Relaxed structures: P63/mmc AgCoO2(10-12) on P3121 Te(10-10)

2 cells of AgCoO2(10-12) on 3 of Te(10-10), with [1-210] along [0001]; the film is strained by +4.3% and +1.5% in the plane and −2.1% along its normal. The learned potential PET-MAD placed the film on the substrate, for up to three pairs of terminations. DFT then relaxed up to 6 Å on each side of the interface, with the rest of the substrate held and the rest of the film rigid, and the same atoms of each slab alone.

The interface (40 Ag, 40 Co, 80 O and 54 Te atoms), relaxed in r2SCAN+rVV10:
214
Lattice="0 5.9503 0 -13.3997 0 0 0 0 60.48" pbc="T T F"
Te -10.651 5.838 7.779
Te -6.184 5.838 7.779
Te -1.718 5.838 7.779
Te -12.331 1.902 8.692
Te -7.864 1.902 8.692
Te -3.398 1.902 8.692
Te -10.583 3.876 9.804
Te -6.116 3.876 9.804
Te -1.65 3.876 9.804
Te -12.827 5.936 11.7
Te -8.36 5.936 11.7
Te -3.894 5.936 11.7
Te -10.118 1.983 12.713
Te -5.651 1.983 12.713
Te -1.185 1.983 12.713
Te -12.807 3.967 13.739
Te -8.341 3.967 13.739
Te -3.874 3.967 13.739
Te -10.574 0 15.555
Te -6.107 0 15.555
Te -1.641 0 15.555
Te -12.351 1.983 16.581
Te -7.885 1.983 16.581
Te -3.418 1.983 16.581
Te -10.574 3.967 17.607
Te -6.107 3.967 17.607
Te -1.641 3.967 17.607
Te -12.807 0 19.423
Te -8.341 0 19.423
Te -3.874 0 19.423
Te -10.118 1.983 20.449
Te -5.651 1.983 20.449
Te -1.185 1.983 20.449
Te -12.807 3.967 21.475
Te -8.341 3.967 21.475
Te -3.874 3.967 21.475
Te -10.574 0 23.291
Te -6.107 0 23.291
Te -1.641 0 23.291
Te -12.351 1.983 24.317
Te -7.885 1.983 24.317
Te -3.418 1.983 24.317
Te -10.526 3.89 25.371
Te -6.194 4.009 25.352
Te -1.686 3.968 25.366
Te -13.146 0.058 26.992
Te -9.448 1.401 27.231
Te -3.88 0.122 27.402
Te -1.545 2.076 28.221
Te -6.265 1.195 28.429
Te -12.879 4.005 29.007
Te -11.284 1.167 29.234
Te -3.637 4.028 29.266
Te -8.065 4.667 29.695
O -9.823 1.359 30.589
O -9.9 4.229 30.553
Ag -6.021 2.966 30.839
Ag -5.866 5.918 30.97
O -1.588 2.839 31.403
O -1.588 5.876 31.36
Co -2.733 4.362 31.63
Co -9.41 5.761 31.645
Co -2.689 1.375 31.727
Co -9.432 2.816 31.694
Ag -12.96 2.848 31.901
Ag -12.965 5.817 31.877
O -3.963 2.851 31.951
O -3.93 5.855 31.968
O -10.973 2.819 32.715
O -10.99 5.809 32.715
O -8.879 1.31 32.764
O -8.906 4.308 32.777
Ag -6.867 4.336 33.341
Ag -6.873 1.367 33.357
O -2.593 1.374 33.541
O -2.576 4.346 33.516
Co -10.453 1.335 33.837
Co -3.768 2.861 33.828
Co -10.464 4.32 33.84
Co -3.763 5.828 33.835
O -4.952 1.367 34.158
Ag -0.555 1.357 34.158
O -4.943 4.343 34.16
Ag -0.569 4.338 34.169
O -11.995 1.353 34.942
O -9.919 2.834 34.937
O -12.006 4.326 34.946
O -9.924 5.804 34.935
Ag -7.916 2.85 35.639
Ag -7.916 5.82 35.635
O -3.571 2.846 35.715
O -3.571 5.821 35.72
Co -4.758 1.354 36.047
Co -11.459 2.842 36.045
Co -4.758 4.329 36.047
Co -11.459 5.817 36.045
O -5.943 2.85 36.408
Ag -1.57 2.851 36.43
O -5.943 5.825 36.408
Ag -1.57 5.826 36.43
O -10.883 1.348 37.139
O -10.883 4.324 37.139
O -12.973 2.846 37.194
O -12.973 5.822 37.194
O -4.513 1.346 37.928
Ag -8.883 1.371 37.898
Ag -8.883 4.346 37.898
O -4.513 4.321 37.928
Co -12.397 1.354 38.287
Co -5.697 2.842 38.289
Co -12.397 4.329 38.287
Co -5.697 5.817 38.289
O -6.882 1.362 38.65
O -6.882 4.337 38.65
Ag -2.508 1.363 38.672
Ag -2.508 4.338 38.672
O -0.512 1.359 39.437
O -11.822 2.836 39.381
O -0.512 4.334 39.437
O -11.822 5.811 39.381
Ag -9.822 2.858 40.14
Ag -9.822 5.833 40.14
O -5.451 2.834 40.17
O -5.451 5.809 40.17
Co -6.636 1.354 40.531
Co -13.336 2.842 40.529
Co -6.636 4.329 40.531
Co -13.336 5.817 40.529
O -7.821 2.85 40.892
Ag -3.447 2.851 40.914
O -7.821 5.825 40.892
Ag -3.447 5.826 40.914
O -12.76 1.348 41.623
O -12.76 4.324 41.623
O -1.451 2.846 41.678
O -1.451 5.822 41.678
O -6.39 1.346 42.412
Ag -10.761 1.371 42.382
Ag -10.761 4.346 42.382
O -6.39 4.321 42.412
Co -0.875 1.354 42.771
Co -7.574 2.842 42.773
Co -0.875 4.329 42.771
Co -7.574 5.817 42.773
O -8.759 1.362 43.134
O -8.759 4.337 43.134
Ag -4.386 1.363 43.156
Ag -4.386 4.338 43.156
O -2.389 1.359 43.921
O -0.299 2.836 43.865
O -2.389 4.334 43.921
O -0.299 5.811 43.865
Ag -11.699 2.858 44.624
Ag -11.699 5.833 44.624
O -7.329 2.834 44.654
O -7.329 5.809 44.654
Co -8.513 1.354 45.015
Co -1.813 2.842 45.013
Co -8.513 4.329 45.015
Co -1.813 5.817 45.013
O -9.698 2.85 45.376
Ag -5.324 2.851 45.398
O -9.698 5.825 45.376
Ag -5.324 5.826 45.398
O -1.238 1.348 46.107
O -1.238 4.324 46.107
O -3.328 2.846 46.163
O -3.328 5.822 46.163
O -8.267 1.346 46.896
Ag -12.638 1.371 46.866
Ag -12.638 4.346 46.866
O -8.267 4.321 46.896
Co -2.752 1.354 47.256
Co -9.451 2.842 47.257
Co -2.752 4.329 47.256
Co -9.451 5.817 47.257
O -10.63 1.355 47.6
Ag -6.29 1.359 47.648
O -10.63 4.33 47.6
Ag -6.29 4.334 47.648
O -2.21 2.843 48.345
O -2.21 5.819 48.345
O -4.288 1.355 48.375
O -4.288 4.331 48.375
Ag -0.257 2.852 49.127
Ag -0.257 5.827 49.127
O -9.251 2.841 49.151
O -9.251 5.816 49.151
Co -10.44 1.354 49.482
Co -3.751 2.843 49.465
Co -10.44 4.33 49.482
Co -3.751 5.818 49.465
O -11.622 2.843 49.775
O -11.622 5.818 49.775
Ag -7.262 2.847 49.915
Ag -7.262 5.822 49.915
O -3.208 1.357 50.574
O -5.262 2.845 50.578
O -3.208 4.332 50.574
O -5.262 5.821 50.578
O -10.366 1.355 51.379
Ag -1.261 1.361 51.395
O -10.366 4.331 51.379
Ag -1.261 4.336 51.395
Co -11.597 2.845 51.602
Co -11.597 5.82 51.602
Co -4.646 1.357 51.722
Co -4.646 4.332 51.722
O -12.68 1.359 51.971
O -12.68 4.334 51.971
Ag -8.256 1.362 52.076
Ag -8.256 4.337 52.076
O -4.277 2.849 52.699
O -4.277 5.824 52.699

The strained slab of P63/mmc AgCoO2(10-12) alone (40 Ag, 40 Co and 80 O atoms), relaxed in r2SCAN+rVV10:
160
Lattice="0 5.9503 0 -13.3997 0 0 0 0 35.84" pbc="T T F"
O -9.794 1.353 6.85
O -9.794 4.328 6.85
Ag -6.023 2.843 7.531
Ag -6.023 5.819 7.531
O -1.542 2.842 7.651
O -1.542 5.818 7.651
Co -9.488 2.841 7.855
Co -9.487 5.816 7.855
Co -2.651 1.355 7.98
Co -2.651 4.33 7.98
Ag -12.929 2.842 8.169
O -3.893 2.843 8.183
Ag -12.929 5.817 8.169
O -3.893 5.818 8.183
O -8.916 1.353 9.026
O -10.967 2.841 8.981
O -8.916 4.328 9.026
O -10.967 5.816 8.981
Ag -6.951 1.356 9.712
Ag -6.951 4.331 9.712
O -2.6 1.355 9.798
O -2.6 4.33 9.798
Co -10.452 1.353 10.101
Co -3.783 2.842 10.086
Co -10.452 4.328 10.101
Co -3.783 5.817 10.086
O -4.968 1.355 10.421
Ag -0.56 1.355 10.429
O -4.968 4.33 10.421
Ag -0.56 4.331 10.429
O -12.005 1.353 11.215
O -9.927 2.84 11.207
O -12.005 4.328 11.215
O -9.927 5.816 11.207
Ag -7.938 2.848 11.941
Ag -7.938 5.823 11.941
O -3.58 2.842 11.969
O -3.58 5.817 11.969
Co -4.764 1.353 12.315
Co -11.464 2.84 12.314
Co -4.764 4.328 12.315
Co -11.464 5.815 12.314
O -5.948 2.849 12.676
Ag -1.575 2.849 12.699
O -5.948 5.824 12.676
Ag -1.575 5.824 12.699
O -10.888 1.347 13.408
O -10.888 4.322 13.408
O -12.979 2.845 13.463
O -12.979 5.82 13.463
O -4.518 1.345 14.197
Ag -8.889 1.369 14.167
Ag -8.889 4.344 14.167
O -4.518 4.32 14.197
Co -12.402 1.353 14.556
Co -5.702 2.84 14.557
Co -12.402 4.328 14.556
Co -5.702 5.815 14.557
O -6.887 1.361 14.918
Ag -2.514 1.362 14.941
O -6.887 4.336 14.918
Ag -2.514 4.337 14.941
O -11.827 2.835 15.65
O -11.827 5.81 15.65
O -0.517 1.357 15.705
O -0.517 4.333 15.705
O -5.457 2.832 16.439
Ag -9.827 2.857 16.409
Ag -9.827 5.832 16.409
O -5.457 5.808 16.439
Co -6.641 1.353 16.799
Co -13.341 2.84 16.798
Co -6.641 4.328 16.799
Co -13.341 5.815 16.798
O -7.826 2.849 17.16
Ag -3.452 2.849 17.183
O -7.826 5.824 17.16
Ag -3.452 5.824 17.183
O -12.766 1.347 17.892
O -1.456 2.845 17.947
O -12.766 4.322 17.892
O -1.456 5.82 17.947
O -6.395 1.345 18.681
Ag -10.766 1.369 18.651
Ag -10.766 4.344 18.651
O -6.395 4.32 18.681
Co -0.88 1.353 19.04
Co -7.579 2.84 19.041
Co -0.88 4.328 19.04
Co -7.579 5.815 19.041
O -8.764 1.361 19.402
Ag -4.391 1.362 19.425
O -8.764 4.336 19.402
Ag -4.391 4.337 19.425
O -0.304 2.835 20.134
O -0.304 5.81 20.134
O -2.395 1.357 20.189
O -2.395 4.333 20.189
O -7.334 2.832 20.923
Ag -11.704 2.857 20.893
Ag -11.704 5.832 20.893
O -7.334 5.808 20.923
Co -8.518 1.353 21.284
Co -1.819 2.84 21.282
Co -8.518 4.328 21.284
Co -1.819 5.815 21.282
O -9.703 2.849 21.644
O -9.703 5.824 21.644
Ag -5.329 2.849 21.667
Ag -5.329 5.824 21.667
O -1.243 1.347 22.376
O -3.333 2.845 22.431
O -1.243 4.322 22.376
O -3.333 5.82 22.431
Ag -12.643 1.369 23.135
Ag -12.643 4.344 23.135
O -8.273 1.345 23.165
O -8.273 4.32 23.165
Co -2.757 1.353 23.524
Co -9.457 2.84 23.526
Co -2.757 4.328 23.524
Co -9.457 5.815 23.526
O -10.636 1.354 23.869
Ag -6.295 1.357 23.916
O -10.636 4.329 23.869
Ag -6.295 4.333 23.916
O -4.293 1.354 24.643
O -2.215 2.842 24.614
O -4.293 4.329 24.643
O -2.215 5.817 24.614
O -9.256 2.84 25.42
Ag -0.262 2.85 25.395
O -9.256 5.815 25.42
Ag -0.262 5.826 25.395
Co -3.756 2.842 25.734
Co -3.756 5.817 25.734
Co -10.445 1.353 25.751
Co -10.445 4.328 25.751
O -11.627 2.842 26.044
O -11.627 5.817 26.044
Ag -7.267 2.845 26.184
Ag -7.267 5.82 26.184
O -3.213 1.355 26.842
O -5.267 2.844 26.846
O -3.213 4.331 26.842
O -5.267 5.819 26.846
O -10.372 1.354 27.647
O -10.372 4.329 27.647
Ag -1.266 1.359 27.664
Ag -1.266 4.335 27.664
Co -11.602 2.844 27.871
Co -11.602 5.819 27.871
Co -4.651 1.355 27.99
Co -4.651 4.33 27.99
O -12.685 1.357 28.24
O -12.685 4.332 28.24
Ag -8.261 1.36 28.345
Ag -8.261 4.336 28.345
O -4.282 2.848 28.967
O -4.282 5.823 28.967

The interface (40 Ag, 40 Co, 80 O and 54 Te atoms), relaxed in r2SCAN+rVV10:
214
Lattice="0 5.9503 0 -13.3997 0 0 0 0 60.48" pbc="T T F"
Te -10.651 5.838 7.052
Te -6.184 5.838 7.052
Te -1.718 5.838 7.052
Te -12.331 1.902 7.964
Te -7.864 1.902 7.964
Te -3.398 1.902 7.964
Te -10.583 3.876 9.076
Te -6.116 3.876 9.076
Te -1.65 3.876 9.076
Te -12.827 5.936 10.972
Te -8.36 5.936 10.972
Te -3.894 5.936 10.972
Te -10.118 1.983 11.985
Te -5.651 1.983 11.985
Te -1.185 1.983 11.985
Te -12.807 3.967 13.011
Te -8.341 3.967 13.011
Te -3.874 3.967 13.011
Te -10.574 0 14.827
Te -6.107 0 14.827
Te -1.641 0 14.827
Te -12.351 1.983 15.854
Te -7.885 1.983 15.854
Te -3.418 1.983 15.854
Te -10.574 3.967 16.88
Te -6.107 3.967 16.88
Te -1.641 3.967 16.88
Te -12.807 0 18.695
Te -8.341 0 18.695
Te -3.874 0 18.695
Te -10.118 1.983 19.722
Te -5.651 1.983 19.722
Te -1.185 1.983 19.722
Te -12.807 3.967 20.748
Te -8.341 3.967 20.748
Te -3.874 3.967 20.748
Te -10.574 0 22.564
Te -6.107 0 22.564
Te -1.641 0 22.564
Te -12.351 1.983 23.59
Te -7.885 1.983 23.59
Te -3.418 1.983 23.59
Te -10.575 4.002 24.636
Te -6.09 3.962 24.628
Te -1.637 3.957 24.625
Te -3.859 5.841 26.346
Te -8.529 0.024 26.467
Te -12.806 0.03 26.631
Te -5.847 1.646 27.21
Te -1.08 2.023 27.744
Te -10.182 2.05 27.67
Te -8.387 4.018 28.567
Te -12.752 4.013 28.691
Te -3.106 4.71 28.895
Ag -5.24 3.158 29.533
Ag -5.356 0.087 29.626
O -7.279 0.101 30.534
O -7.21 3.04 30.538
O -2.294 1.595 31.247
O -2.317 4.538 31.245
Co -1.176 0.115 31.63
Co -7.746 1.565 31.572
Co -1.172 3.057 31.625
Co -7.761 4.563 31.566
Ag -4.299 1.6 31.831
O -13.391 1.581 31.887
O -13.39 4.569 31.888
Ag -4.346 4.56 31.899
O -8.409 0.09 32.638
O -8.409 3.067 32.63
O -6.296 1.586 32.683
O -6.323 4.558 32.697
Ag -10.413 0.097 33.299
Ag -10.409 3.072 33.3
O -1.331 0.099 33.446
O -1.328 3.079 33.444
Co -0.139 4.564 33.749
Co -6.862 0.098 33.779
Co -0.139 1.589 33.754
Co -6.865 3.073 33.776
O -12.355 0.102 34.092
Ag -3.349 0.106 34.113
O -12.354 3.076 34.09
Ag -3.347 3.072 34.116
O -5.32 0.101 34.88
O -7.402 1.586 34.87
O -5.321 3.078 34.88
O -7.406 4.563 34.874
Ag -9.405 1.582 35.575
O -0.348 1.589 35.648
Ag -9.407 4.558 35.576
O -0.349 4.564 35.649
Co -12.561 0.102 35.981
Co -5.861 1.59 35.98
Co -12.561 3.077 35.981
Co -5.861 4.565 35.98
O -11.376 1.581 36.342
O -11.376 4.557 36.342
Ag -2.35 1.581 36.364
Ag -2.35 4.556 36.364
O -6.436 0.108 37.074
O -4.346 1.585 37.129
O -6.436 3.083 37.074
O -4.346 4.56 37.129
Ag -8.436 0.086 37.833
Ag -8.436 3.061 37.833
O -12.807 0.11 37.863
O -12.807 3.085 37.863
Co -4.923 0.102 38.222
Co -11.623 1.59 38.223
Co -4.923 3.077 38.222
Co -11.623 4.565 38.223
O -10.438 0.094 38.584
Ag -1.411 0.093 38.606
O -10.438 3.069 38.584
Ag -1.411 3.068 38.606
O -5.498 1.595 39.316
O -5.498 4.571 39.316
O -3.408 0.097 39.371
O -3.408 3.073 39.371
O -11.868 1.597 40.105
Ag -7.498 1.573 40.075
Ag -7.498 4.548 40.075
O -11.868 4.573 40.105
Co -10.684 0.102 40.465
Co -3.984 1.59 40.464
Co -10.684 3.077 40.465
Co -3.984 4.565 40.464
O -9.499 1.581 40.826
Ag -0.473 1.581 40.848
O -9.499 4.557 40.826
Ag -0.473 4.556 40.848
O -4.559 0.108 41.558
O -2.469 1.585 41.613
O -4.559 3.083 41.558
O -2.469 4.56 41.613
O -10.93 0.11 42.347
Ag -6.559 0.086 42.317
O -10.93 3.085 42.347
Ag -6.559 3.061 42.317
Co -3.045 0.102 42.706
Co -9.745 1.59 42.707
Co -3.045 3.077 42.706
Co -9.745 4.565 42.707
Ag -12.934 0.093 43.09
O -8.56 0.094 43.068
Ag -12.934 3.068 43.09
O -8.56 3.069 43.068
O -3.621 1.595 43.8
O -3.621 4.571 43.8
O -1.53 0.097 43.855
O -1.53 3.073 43.855
O -9.991 1.597 44.589
Ag -5.62 1.573 44.559
Ag -5.62 4.548 44.559
O -9.991 4.573 44.589
Co -8.807 0.102 44.949
Co -2.107 1.59 44.948
Co -8.807 3.077 44.949
Co -2.107 4.565 44.948
Ag -11.995 1.581 45.332
O -7.622 1.581 45.31
Ag -11.995 4.556 45.332
O -7.622 4.557 45.31
O -2.682 0.108 46.042
O -2.682 3.083 46.042
O -0.592 1.585 46.097
O -0.592 4.56 46.097
O -9.052 0.11 46.831
Ag -4.682 0.086 46.801
O -9.052 3.085 46.831
Ag -4.682 3.061 46.801
Co -1.168 0.102 47.19
Co -7.868 1.59 47.191
Co -1.168 3.077 47.19
Co -7.868 4.565 47.191
O -6.689 0.101 47.517
O -6.689 3.076 47.517
Ag -11.026 0.097 47.596
Ag -11.026 3.072 47.596
O -13.033 0.1 48.315
O -1.705 1.588 48.29
O -13.033 3.076 48.315
O -1.705 4.563 48.29
Ag -3.672 1.58 49.042
Ag -3.672 4.555 49.042
O -8.066 1.591 49.088
O -8.066 4.566 49.088
Co -6.88 0.103 49.415
Co -0.166 1.588 49.408
Co -6.88 3.078 49.415
Co -0.166 4.563 49.408
O -5.694 1.589 49.701
O -5.694 4.564 49.701
Ag -10.022 1.583 49.854
Ag -10.022 4.558 49.854
O -0.711 0.1 50.514
O -12.02 1.587 50.527
O -0.711 3.075 50.514
O -12.02 4.562 50.527
O -6.968 0.1 51.269
Ag -2.726 0.095 51.322
O -6.968 3.075 51.269
Ag -2.726 3.07 51.322
Co -5.79 1.587 51.528
Co -5.79 4.563 51.528
Co -12.622 0.1 51.622
Co -12.622 3.075 51.622
O -4.702 0.097 51.927
O -4.702 3.072 51.927
O -12.985 1.584 52.685
O -12.985 4.559 52.685
Ag -1.587 1.579 53.416
Ag -1.587 4.554 53.416

The strained slab of P63/mmc AgCoO2(10-12) alone (40 Ag, 40 Co and 80 O atoms), relaxed in r2SCAN+rVV10:
160
Lattice="0 5.9503 0 -13.3997 0 0 0 0 38.4" pbc="T T F"
Ag -5.339 0.123 7.386
Ag -5.339 3.098 7.386
O -7.334 0.125 8.114
O -7.334 3.1 8.115
O -2.298 1.611 8.871
O -2.298 4.586 8.871
Co -7.742 1.612 9.167
Co -7.742 4.588 9.167
Co -1.205 0.123 9.278
Co -1.205 3.099 9.278
Ag -4.268 1.611 9.482
O -0.003 1.611 9.515
Ag -4.268 4.586 9.482
O -0.003 4.586 9.515
O -8.39 0.125 10.247
O -8.39 3.1 10.246
O -6.286 1.613 10.278
O -6.287 4.588 10.278
Ag -10.398 0.122 10.92
Ag -10.398 3.097 10.92
O -1.325 0.123 11.091
O -1.325 3.099 11.091
Co -6.841 0.125 11.378
Co -0.132 1.611 11.377
Co -6.841 3.1 11.378
Co -0.132 4.586 11.377
O -12.342 0.123 11.708
Ag -3.336 0.122 11.746
O -12.342 3.099 11.708
Ag -3.336 3.098 11.746
O -5.304 0.126 12.49
O -7.379 1.613 12.475
O -5.304 3.101 12.49
O -7.379 4.588 12.474
Ag -9.384 1.606 13.189
Ag -9.384 4.581 13.189
O -0.326 1.612 13.275
O -0.326 4.587 13.275
Co -12.539 0.126 13.597
Co -5.839 1.613 13.596
Co -12.539 3.101 13.597
Co -5.839 4.589 13.596
O -11.354 1.605 13.958
Ag -2.328 1.604 13.98
O -11.354 4.58 13.958
Ag -2.328 4.58 13.98
O -6.414 0.131 14.689
O -4.324 1.609 14.745
O -6.414 3.107 14.689
O -4.324 4.584 14.745
Ag -8.414 0.109 15.448
Ag -8.414 3.084 15.448
O -12.785 0.134 15.479
O -12.785 3.109 15.479
Co -4.9 0.126 15.838
Co -11.601 1.613 15.839
Co -4.9 3.101 15.838
Co -11.601 4.588 15.839
O -10.416 0.118 16.2
Ag -1.389 0.117 16.222
O -10.416 3.093 16.2
Ag -1.389 3.092 16.222
O -5.476 1.619 16.931
O -5.476 4.594 16.931
O -3.386 0.121 16.987
O -3.386 3.096 16.987
O -11.846 1.621 17.721
Ag -7.476 1.597 17.69
O -11.846 4.596 17.721
Ag -7.476 4.572 17.69
Co -10.662 0.126 18.081
Co -3.962 1.613 18.08
Co -10.662 3.101 18.081
Co -3.962 4.589 18.08
O -9.477 1.605 18.442
O -9.477 4.58 18.442
Ag -0.451 1.604 18.464
Ag -0.451 4.58 18.464
O -4.537 0.131 19.173
O -2.447 1.609 19.229
O -4.537 3.107 19.173
O -2.447 4.584 19.229
Ag -6.537 0.109 19.932
Ag -6.537 3.084 19.932
O -10.907 0.134 19.963
O -10.907 3.109 19.963
Co -3.023 0.126 20.322
Co -9.723 1.613 20.323
Co -3.023 3.101 20.322
Co -9.723 4.588 20.323
Ag -12.912 0.117 20.706
O -8.538 0.118 20.684
Ag -12.912 3.092 20.706
O -8.538 3.093 20.684
O -3.598 1.619 21.416
O -3.598 4.594 21.416
O -1.508 0.121 21.471
O -1.508 3.096 21.471
O -9.969 1.621 22.205
Ag -5.598 1.597 22.174
O -9.969 4.596 22.205
Ag -5.598 4.572 22.174
Co -8.785 0.126 22.565
Co -2.084 1.613 22.564
Co -8.785 3.101 22.565
Co -2.084 4.589 22.564
Ag -11.973 1.604 22.948
O -7.6 1.605 22.926
Ag -11.973 4.58 22.948
O -7.6 4.58 22.926
O -2.66 0.131 23.657
O -0.57 1.609 23.713
O -2.66 3.107 23.657
O -0.57 4.584 23.713
O -9.03 0.134 24.447
Ag -4.66 0.109 24.416
O -9.03 3.109 24.447
Ag -4.66 3.084 24.416
Co -1.146 0.126 24.806
Co -7.846 1.613 24.807
Co -1.146 3.101 24.806
Co -7.846 4.588 24.807
O -6.667 0.125 25.133
O -6.667 3.1 25.133
Ag -11.004 0.121 25.212
Ag -11.004 3.096 25.212
O -13.011 0.124 25.93
O -1.683 1.612 25.906
O -13.011 3.099 25.93
O -1.683 4.587 25.906
O -8.043 1.615 26.704
Ag -3.65 1.604 26.657
O -8.043 4.59 26.704
Ag -3.65 4.579 26.657
Co -6.858 0.127 27.031
Co -0.143 1.612 27.024
Co -6.858 3.102 27.031
Co -0.143 4.587 27.024
O -5.672 1.613 27.317
O -5.672 4.588 27.317
Ag -10 1.607 27.47
Ag -10 4.582 27.47
O -0.689 0.123 28.13
O -11.998 1.61 28.143
O -0.689 3.098 28.13
O -11.998 4.586 28.143
O -6.946 0.123 28.884
Ag -2.704 0.119 28.938
O -6.946 3.099 28.884
Ag -2.704 3.094 28.938
Co -5.768 1.611 29.144
Co -5.768 4.586 29.144
Co -12.6 0.123 29.238
Co -12.6 3.099 29.238
O -4.68 0.121 29.543
O -4.68 3.096 29.543
O -12.963 1.607 30.3
O -12.963 4.582 30.3
Ag -1.565 1.603 31.031
Ag -1.565 4.578 31.031
